Relaxed surfaces of Sc2PbTe4 (C2/m)

Miller indices refer to the conventional cell with roughly a = 16.4 Å, b = 4.2 Å, c = 7.2 Å, beta = 114.0°. A slab's termination, or an adsorbate's site, needn't be the most stable one. Unless it was free, the lattice is the bulk crystal's, which may come from another functional.

A (100) slab (4 Pb, 8 Sc and 16 Te atoms), relaxed in r2SCAN+rVV10:
28
Lattice="7.2354 0 0 0 8.4317 0 0 0 29.8766" pbc="T T F"
Pb 0.038 0 7.853
Te 2.575 0 9.436
Te 2.555 4.216 9.412
Te 6.183 2.132 9.623
Te 6.183 6.3 9.623
Sc 3.631 2.173 11.094
Sc 3.631 6.259 11.094
Sc 0.354 4.216 11.21
Sc 0.222 0 11.358
Te 5.036 4.216 12.725
Te 4.921 0 12.78
Te 1.358 2.118 12.945
Te 1.358 6.314 12.945
Pb 3.891 2.12 14.938
Pb 3.891 6.312 14.938
Te 6.424 2.118 16.931
Te 6.424 6.314 16.931
Te 2.861 0 17.097
Te 2.746 4.216 17.152
Sc 0.325 0 18.519
Sc 0.193 4.216 18.667
Sc 4.151 2.173 18.783
Sc 4.151 6.259 18.783
Te 1.599 2.132 20.254
Te 1.599 6.3 20.254
Te 5.207 0 20.441
Te 5.227 4.216 20.464
Pb 0.508 0 22.023

A (100) slab (2 Pb, 4 Sc and 8 Te atoms), relaxed in r2SCAN+rVV10 with the first 6 atoms held:
14
Lattice="4.2159 0 0 0 7.2354 0 0 0 27.8987" pbc="T T F"
Sc 2.108 3.61 11.083
Sc 0 0.281 11.305
Te 0 4.96 12.747
Te 2.108 1.349 12.96
Pb 2.108 3.891 14.938
Te 2.108 6.433 16.916
Pb 0 0.125 7.706
Te 0 2.585 9.349
Te 2.108 6.13 9.543
Te 0 2.762 16.95
Sc 0 0.272 18.652
Sc 2.108 4.106 18.75
Te 2.108 1.581 20.135
Te 0 5.197 20.349

A (20-1) slab (2 Pb, 4 Sc and 8 Te atoms), relaxed in r2SCAN+rVV10:
14
Lattice="4.2159 0 0 2.1079 8.4388 0 0 0 25.238" pbc="T T F"
Te 4.216 6.911 7.304
Te 4.216 3.033 8.083
Sc 2.108 5.006 8.134
Pb 2.108 8.401 9.213
Te 2.108 5.549 10.891
Sc 4.216 3.515 11.023
Te 2.108 1.437 11.312
Te 4.216 3.666 13.926
Sc 2.108 1.588 14.215
Te 2.108 7.992 14.347
Pb 2.108 5.141 16.025
Sc 4.216 0.097 17.105
Te 2.108 2.07 17.155
Te 4.216 6.63 17.935

A (40-1) slab (8 Pb, 16 Sc and 32 Te atoms), relaxed in r2SCAN+rVV10:
56
Lattice="8.4317 0 0 2.1079 13.4116 0 0 0 31.0595" pbc="T T F"
Pb 8.433 0.371 7.719
Te 4.22 3.343 7.731
Te 8.429 3.38 7.79
Sc 2.195 5.065 8.775
Sc 6.237 5.074 8.784
Te 8.435 7.041 8.901
Te 4.21 7.18 8.987
Te 2.107 0.366 9.844
Te 6.325 0.362 9.842
Sc 4.22 2.348 10.425
Sc 8.427 2.356 10.64
Te 2.137 4.158 11.443
Te 6.295 4.163 11.446
Pb 2.088 7.424 11.391
Pb 6.34 7.464 11.389
Te 2.106 10.62 11.692
Te 6.326 10.641 11.721
Sc 4.19 12.42 12.481
Sc 8.457 12.423 12.484
Te 4.215 1.031 13.038
Te 8.432 1.075 13.221
Te 4.219 7.727 13.863
Te 8.427 7.738 13.893
Sc 2.111 9.75 14.531
Sc 6.32 9.756 14.543
Te 4.212 11.597 15.284
Te 8.435 11.595 15.285
Pb 2.159 1.411 15.531
Pb 6.273 1.402 15.529
Te 2.105 4.63 15.775
Te 6.328 4.627 15.775
Sc 4.22 6.469 16.517
Sc 8.429 6.475 16.528
Te 2.112 8.486 17.167
Te 6.32 8.498 17.196
Te 8.431 1.738 17.839
Te 4.217 1.782 18.022
Sc 2.082 3.802 18.576
Sc 6.35 3.804 18.579
Te 4.214 5.584 19.338
Te 8.434 5.605 19.367
Te 4.245 12.061 19.613
Te 8.403 12.067 19.616
Pb 4.2 8.76 19.67
Pb 8.451 8.8 19.669
Sc 8.437 0.457 20.42
Sc 4.211 0.465 20.635
Te 6.325 2.447 21.215
Te 2.107 2.451 21.218
Te 6.33 9.045 22.073
Te 2.104 9.184 22.159
Sc 4.302 11.15 22.275
Sc 8.345 11.159 22.284
Pb 8.431 2.442 23.341
Te 2.111 12.845 23.269
Te 6.32 12.882 23.328
